Relaxed surfaces of MnCo2 (I4/mmm)

Miller indices refer to the conventional cell with roughly a = 2.9 Å, c = 8.6 Å. A slab's termination, or an adsorbate's site, needn't be the most stable one. Unless it was free, the lattice is the bulk crystal's, which may come from another functional.

A (001) slab (8 Co and 4 Mn atoms, net moment 29.4 μB), relaxed in r2SCAN with the first 6 atoms held:
12
Lattice="2.8526 0 0 0 2.8526 0 0 0 30.1033" pbc="T T F"
Co 1.426 1.426 11.477
Co 0 0 12.766
Mn 1.426 1.426 14.29
Co 0 0 15.814
Co 1.426 1.426 17.102
Mn 0 0 18.626
Co 0 0 7.181
Co 1.426 1.426 8.385
Mn 0 0 9.957
Co 1.426 1.426 20.139
Co 0 0 21.444
Mn 1.426 1.426 22.977

A (110) slab (12 Co and 6 Mn atoms, net moment 44.1 μB), relaxed in r2SCAN:
18
Lattice="4.0341 0 0 -2.0171 4.3369 0 0 0 24.3653" pbc="T T F"
Mn 0 0 7.061
Co 2.017 1.556 7.208
Co 0 2.781 7.208
Mn 2.017 0 9.15
Co 0 1.512 9.153
Co 2.017 2.825 9.153
Mn 0 0 11.183
Co 2.017 1.525 11.174
Co 0 2.812 11.174
Mn 2.017 0 13.183
Co 0 1.525 13.192
Co 2.017 2.812 13.192
Mn 0 0 15.215
Co 2.017 1.512 15.212
Co 0 2.825 15.212
Co 0 1.556 17.157
Co 2.017 2.781 17.157
Mn 2.017 0 17.304

A (103) slab (12 Co and 6 Mn atoms, net moment 43.7 μB), relaxed in r2SCAN:
18
Lattice="2.8526 0 0 -1.4263 6.0924 0 0 0 24.5433" pbc="T T F"
Mn 1.426 4.094 7.137
Co 0 1.944 7.18
Co 1.426 0.107 7.367
Co 0 0.004 9.224
Mn 1.426 2.088 9.195
Co 0 4.172 9.251
Co 1.426 4.086 11.184
Mn 1.426 0.083 11.28
Co 0 2.169 11.309
Co 1.426 2.084 13.234
Mn 0 4.17 13.263
Co 0 0.167 13.359
Co 1.426 0.081 15.292
Mn 0 2.165 15.348
Co 1.426 4.249 15.32
Co 0 4.146 17.177
Mn 0 0.159 17.407
Co 1.426 2.309 17.363

A (105) slab (28 Co and 14 Mn atoms, net moment 103.7 μB), relaxed in r2SCAN:
42
Lattice="2.8526 0 0 0 16.6932 0 0 0 24.6553" pbc="T T F"
Mn 0 16.678 7.122
Co 1.426 1.97 7.808
Co 0 10.207 7.787
Co 0 3.811 8.088
Co 1.426 12.02 8.124
Mn 0 14.195 8.526
Mn 1.426 5.918 8.566
Co 0 7.952 9.221
Co 1.426 16.243 9.161
Co 0 1.441 9.596
Co 1.426 9.801 9.591
Mn 1.426 3.474 10.08
Mn 0 11.818 10.115
Co 0 5.493 10.634
Co 1.426 13.837 10.627
Co 1.426 7.379 11.023
Co 0 15.718 11.009
Mn 1.426 1.033 11.601
Mn 0 9.386 11.618
Co 0 3.045 12.163
Co 1.426 11.39 12.171
Co 1.426 4.934 12.493
Co 0 13.282 12.484
Mn 1.426 15.286 13.037
Mn 0 6.946 13.054
Co 0 0.6 13.632
Co 1.426 8.954 13.646
Co 1.426 2.486 14.021
Co 0 10.835 14.028
Mn 1.426 12.854 14.541
Mn 0 4.505 14.575
Co 1.426 6.537 15.059
Co 0 14.871 15.064
Co 1.426 0.027 15.434
Co 0 8.429 15.495
Mn 0 2.061 16.089
Mn 1.426 10.477 16.129
Co 0 12.652 16.531
Co 1.426 4.167 16.567
Co 0 6.009 16.847
Co 1.426 14.465 16.868
Mn 1.426 7.994 17.533

A (102) slab (18 Co and 9 Mn atoms, net moment 66.1 μB), relaxed in r2SCAN:
27
Lattice="2.8526 0 0 0 10.3818 0 0 0 24.5211" pbc="T T F"
Co 0 4.995 7.252
Mn 1.426 2.901 7.496
Co 0 0.782 7.897
Co 1.426 9.387 8.423
Mn 0 7.259 8.569
Co 1.426 5.212 9.074
Co 0 3.333 9.537
Mn 1.426 1.278 9.864
Co 0 9.608 10.262
Co 1.426 7.72 10.673
Mn 0 5.682 11.075
Co 1.426 3.624 11.434
Co 0 1.764 11.929
Mn 1.426 10.086 12.261
Co 0 8.027 12.592
Co 1.426 6.166 13.087
Mn 0 4.109 13.446
Co 1.426 2.07 13.848
Co 0 0.183 14.259
Mn 1.426 8.512 14.657
Co 0 6.458 14.984
Co 1.426 4.579 15.447
Mn 0 2.531 15.952
Co 1.426 0.403 16.098
Co 0 9.008 16.624
Mn 1.426 6.89 17.025
Co 0 4.795 17.269
